Relaxed structures: Fm-3m NaF(100) on P-4m2 HgCdTe2(100) [zincblende (110)]

6 cells of NaF(100) on 2 of HgCdTe2(100), with [001] along [010]; the film is strained by +1.4% and −3.9% in the plane and +0.7% along its normal. The learned potential PET-MAD placed the film on the substrate, for up to three pairs of terminations. DFT then relaxed up to 6 Å on each side of the interface, with the rest of the substrate held and the rest of the film rigid, and the same atoms of each slab alone.

The interface (10 Cd, 48 F, 10 Hg, 48 Na and 20 Te atoms), relaxed in r2SCAN+rVV10:
136
Lattice="4.6089 0 0 0 13.1103 0 0 0 53.76" pbc="T T F"
Te 2.302 4.779 6.807
Te 2.302 11.334 6.807
Hg 4.608 6.106 7.606
Hg 4.608 12.661 7.606
Cd 2.307 3.359 9.247
Cd 2.307 9.914 9.247
Te 0.002 1.704 9.349
Te 0.002 8.259 9.349
Hg 0 0 11.63
Te 2.304 4.909 11.63
Hg 0 6.555 11.63
Te 2.304 11.464 11.63
Te 0 1.646 13.934
Cd 2.304 3.278 13.934
Te 0 8.201 13.934
Cd 2.304 9.833 13.934
Hg 0 0 16.238
Te 2.304 4.909 16.238
Hg 0 6.555 16.238
Te 2.304 11.464 16.238
Te 0 1.646 18.543
Cd 2.304 3.278 18.543
Te 0 8.201 18.543
Cd 2.304 9.833 18.543
Hg 0 0 20.847
Te 2.304 4.909 20.847
Hg 0 6.555 20.847
Te 2.304 11.464 20.847
Te 0 1.646 23.152
Cd 2.304 3.278 23.152
Te 0 8.201 23.152
Cd 2.304 9.833 23.152
Te 2.3 11.588 25.347
Hg 4.605 0.163 25.532
Te 2.3 4.836 25.544
Hg 4.605 6.505 25.46
Cd 2.309 9.409 27.019
Cd 2.28 2.997 27.713
Te 0.004 8.103 27.784
Te 4.586 1.417 27.973
F 2.257 3.681 30.025
Na 4.557 3.699 30.664
Na 2.249 5.911 30.693
Na 2.248 1.497 30.843
Na 4.552 12.465 30.817
F 4.554 5.839 30.863
F 2.25 8.07 30.906
Na 4.553 8.068 30.911
Na 2.246 10.256 30.878
F 4.551 10.27 30.892
F 2.248 12.445 30.866
F 4.551 1.577 31.039
F 4.553 3.707 33.099
F 2.248 5.845 33.081
Na 4.552 5.888 33.125
Na 2.247 12.445 33.147
Na 4.551 1.512 33.219
F 2.247 1.551 33.156
Na 2.248 3.702 33.234
Na 2.248 8.058 33.163
F 4.553 8.063 33.191
F 2.247 10.252 33.181
Na 4.551 10.261 33.165
F 4.551 12.447 33.178
F 4.552 5.877 35.443
Na 2.247 1.507 35.479
F 4.552 1.524 35.479
F 2.248 3.701 35.468
Na 4.552 3.704 35.469
Na 2.248 5.891 35.453
F 2.248 8.061 35.465
Na 4.552 8.071 35.469
Na 2.247 10.254 35.463
F 4.552 10.253 35.475
F 2.247 12.445 35.464
Na 4.552 12.434 35.467
F 2.248 1.514 37.769
Na 4.552 1.514 37.769
Na 2.248 3.699 37.769
F 4.552 3.699 37.769
F 2.248 5.884 37.769
Na 4.552 5.884 37.769
Na 2.248 8.069 37.769
F 4.552 8.069 37.769
F 2.248 10.254 37.769
Na 4.552 10.254 37.769
Na 2.248 12.439 37.769
F 4.552 12.439 37.769
Na 2.248 1.514 40.059
F 4.552 1.514 40.059
F 2.248 3.699 40.059
Na 4.552 3.699 40.059
Na 2.248 5.884 40.059
F 4.552 5.884 40.059
F 2.248 8.069 40.059
Na 4.552 8.069 40.059
Na 2.248 10.254 40.059
F 4.552 10.254 40.059
F 2.248 12.439 40.059
Na 4.552 12.439 40.059
F 2.248 1.514 42.348
Na 4.552 1.514 42.348
Na 2.248 3.699 42.348
F 4.552 3.699 42.348
F 2.248 5.884 42.348
Na 4.552 5.884 42.348
Na 2.248 8.069 42.348
F 4.552 8.069 42.348
F 2.248 10.254 42.348
Na 4.552 10.254 42.348
Na 2.248 12.439 42.348
F 4.552 12.439 42.348
F 4.558 1.518 44.646
F 2.253 3.703 44.646
F 4.558 5.888 44.646
F 2.253 8.073 44.646
F 4.558 10.258 44.646
F 2.253 12.443 44.646
Na 2.254 1.516 44.653
Na 4.559 3.701 44.653
Na 2.254 5.886 44.653
Na 4.559 8.071 44.653
Na 2.254 10.257 44.653
Na 4.559 12.442 44.653
Na 4.552 1.512 46.937
Na 2.247 3.697 46.937
Na 4.552 5.882 46.937
Na 2.247 8.067 46.937
Na 4.552 10.252 46.937
Na 2.247 12.437 46.937
F 2.248 1.513 46.975
F 4.552 3.698 46.975
F 2.248 5.883 46.975
F 4.552 8.068 46.975
F 2.248 10.253 46.975
F 4.552 12.438 46.975

The strained slab of Fm-3m NaF(100) alone (48 F and 48 Na atoms), relaxed in r2SCAN+rVV10:
96
Lattice="4.6089 0 0 0 13.1103 0 0 0 30.24" pbc="T T F"
Na 2.246 1.509 7.085
F 4.552 1.508 7.068
F 2.248 3.694 7.07
Na 4.553 3.693 7.086
Na 2.247 5.879 7.085
F 4.552 5.879 7.068
F 2.248 8.064 7.068
Na 4.552 8.064 7.084
Na 2.248 10.249 7.085
F 4.553 10.249 7.068
F 2.248 12.434 7.067
Na 4.552 12.434 7.083
F 2.247 1.51 9.38
Na 4.551 1.51 9.377
Na 2.248 3.695 9.378
F 4.552 3.695 9.381
F 2.248 5.88 9.38
Na 4.552 5.88 9.375
Na 2.248 8.065 9.377
F 4.553 8.065 9.38
F 2.248 10.25 9.381
Na 4.554 10.25 9.377
Na 2.248 12.435 9.376
F 4.552 12.435 9.38
Na 2.246 1.511 11.683
F 4.551 1.511 11.682
F 2.248 3.696 11.682
Na 4.553 3.697 11.682
Na 2.247 5.881 11.681
F 4.552 5.881 11.681
F 2.247 8.066 11.682
Na 4.551 8.066 11.682
Na 2.246 10.252 11.683
F 4.552 10.251 11.682
F 2.247 12.436 11.682
Na 4.551 12.434 11.682
F 2.247 1.512 13.983
Na 4.552 1.512 13.983
Na 2.247 3.697 13.983
F 4.552 3.697 13.983
F 2.247 5.882 13.983
Na 4.552 5.882 13.983
Na 2.247 8.067 13.983
F 4.552 8.067 13.983
F 2.247 10.252 13.983
Na 4.552 10.252 13.983
Na 2.247 12.437 13.983
F 4.552 12.437 13.983
Na 2.247 1.512 16.272
F 4.552 1.512 16.272
F 2.247 3.697 16.272
Na 4.552 3.697 16.272
Na 2.247 5.882 16.272
F 4.552 5.882 16.272
F 2.247 8.067 16.272
Na 4.552 8.067 16.272
Na 2.247 10.252 16.272
F 4.552 10.252 16.272
F 2.247 12.437 16.272
Na 4.552 12.437 16.272
F 2.247 1.512 18.561
Na 4.552 1.512 18.561
Na 2.247 3.697 18.561
F 4.552 3.697 18.561
F 2.247 5.882 18.561
Na 4.552 5.882 18.561
Na 2.247 8.067 18.561
F 4.552 8.067 18.561
F 2.247 10.252 18.561
Na 4.552 10.252 18.561
Na 2.247 12.437 18.561
F 4.552 12.437 18.561
Na 2.254 1.514 20.866
F 4.557 1.516 20.86
F 2.253 3.701 20.86
Na 4.558 3.699 20.866
Na 2.254 5.884 20.866
F 4.557 5.886 20.86
F 2.253 8.071 20.86
Na 4.558 8.069 20.866
Na 2.254 10.255 20.866
F 4.557 10.256 20.86
F 2.253 12.441 20.86
Na 4.558 12.44 20.866
F 2.248 1.511 23.189
Na 4.551 1.51 23.151
Na 2.247 3.695 23.151
F 4.552 3.696 23.189
F 2.248 5.881 23.189
Na 4.551 5.88 23.151
Na 2.247 8.065 23.151
F 4.552 8.066 23.189
F 2.248 10.251 23.189
Na 4.551 10.25 23.151
Na 2.247 12.435 23.151
F 4.552 12.436 23.189

The interface (10 Cd, 48 F, 10 Hg, 48 Na and 20 Te atoms), relaxed in r2SCAN+rVV10:
136
Lattice="4.6089 0 0 0 13.1103 0 0 0 53.76" pbc="T T F"
Te 0.003 1.51 6.692
Te 0.003 8.066 6.692
Cd 2.307 2.846 7.513
Cd 2.307 9.401 7.513
Hg 0.003 0.12 9.116
Hg 0.003 6.675 9.116
Te 2.305 4.975 9.284
Te 2.305 11.53 9.284
Te 0 1.646 11.538
Cd 2.304 3.278 11.538
Te 0 8.201 11.538
Cd 2.304 9.833 11.538
Hg 0 0 13.842
Te 2.304 4.909 13.842
Hg 0 6.555 13.842
Te 2.304 11.464 13.842
Te 0 1.646 16.147
Cd 2.304 3.278 16.147
Te 0 8.201 16.147
Cd 2.304 9.833 16.147
Hg 0 0 18.451
Te 2.304 4.909 18.451
Hg 0 6.555 18.451
Te 2.304 11.464 18.451
Te 0 1.646 20.756
Cd 2.304 3.278 20.756
Te 0 8.201 20.756
Cd 2.304 9.833 20.756
Hg 0 0 23.06
Te 2.304 4.909 23.06
Hg 0 6.555 23.06
Te 2.304 11.464 23.06
Te 4.552 1.699 25.337
Cd 2.247 3.349 25.427
Te 4.597 8.242 25.353
Cd 2.294 9.889 25.417
Hg 4.576 6.114 27.133
Hg 4.504 12.673 27.103
Te 2.282 4.773 27.849
Te 2.198 11.338 27.824
Na 0.744 1.448 30.945
F 3.049 1.435 30.914
Na 3.038 3.629 30.95
F 0.746 7.99 30.884
F 0.723 3.628 30.962
Na 0.753 5.803 30.992
F 3.062 5.823 30.995
Na 3.048 8.001 30.95
Na 0.753 10.182 30.956
F 3.064 10.174 31.009
F 0.724 12.373 30.952
Na 3.039 12.358 30.985
Na 3.043 1.44 33.244
Na 0.736 7.994 33.24
F 0.737 1.438 33.251
Na 0.734 3.624 33.259
F 3.038 3.62 33.258
F 0.743 5.812 33.274
Na 3.047 5.806 33.274
F 3.046 7.992 33.26
F 0.74 10.176 33.263
Na 3.043 10.178 33.277
Na 0.733 12.361 33.256
F 3.035 12.369 33.269
Na 0.733 1.435 35.557
F 3.038 1.437 35.562
F 0.734 3.621 35.563
Na 3.038 3.618 35.56
Na 0.734 5.808 35.565
F 3.04 5.807 35.572
F 0.734 7.993 35.561
Na 3.039 7.991 35.56
Na 0.733 10.176 35.562
F 3.036 10.177 35.571
F 0.73 12.362 35.563
Na 3.037 12.363 35.563
F 0.73 1.435 37.862
Na 3.034 1.435 37.862
Na 0.73 3.62 37.862
F 3.034 3.62 37.862
F 0.73 5.805 37.862
Na 3.034 5.805 37.862
Na 0.73 7.99 37.862
F 3.034 7.99 37.862
F 0.73 10.175 37.862
Na 3.034 10.175 37.862
Na 0.73 12.361 37.862
F 3.034 12.361 37.862
Na 0.73 1.435 40.151
F 3.034 1.435 40.151
F 0.73 3.62 40.151
Na 3.034 3.62 40.151
Na 0.73 5.805 40.151
F 3.034 5.805 40.151
F 0.73 7.99 40.151
Na 3.034 7.99 40.151
Na 0.73 10.175 40.151
F 3.034 10.175 40.151
F 0.73 12.361 40.151
Na 3.034 12.361 40.151
F 0.73 1.435 42.44
Na 3.034 1.435 42.44
Na 0.73 3.62 42.44
F 3.034 3.62 42.44
F 0.73 5.805 42.44
Na 3.034 5.805 42.44
Na 0.73 7.99 42.44
F 3.034 7.99 42.44
F 0.73 10.175 42.44
Na 3.034 10.175 42.44
Na 0.73 12.361 42.44
F 3.034 12.361 42.44
Na 0.737 1.438 44.745
F 3.04 1.439 44.739
F 0.736 3.624 44.739
Na 3.041 3.623 44.745
Na 0.737 5.808 44.745
F 3.04 5.809 44.739
F 0.736 7.994 44.739
Na 3.041 7.993 44.745
Na 0.737 10.178 44.745
F 3.04 10.18 44.739
F 0.736 12.364 44.739
Na 3.041 12.363 44.745
Na 3.034 1.433 47.03
Na 0.73 3.618 47.03
Na 3.034 5.803 47.03
Na 0.73 7.989 47.03
Na 3.034 10.174 47.03
Na 0.73 12.359 47.03
F 0.73 1.434 47.067
F 3.035 3.62 47.067
F 0.73 5.804 47.067
F 3.035 7.99 47.067
F 0.73 10.175 47.067
F 3.035 12.36 47.067
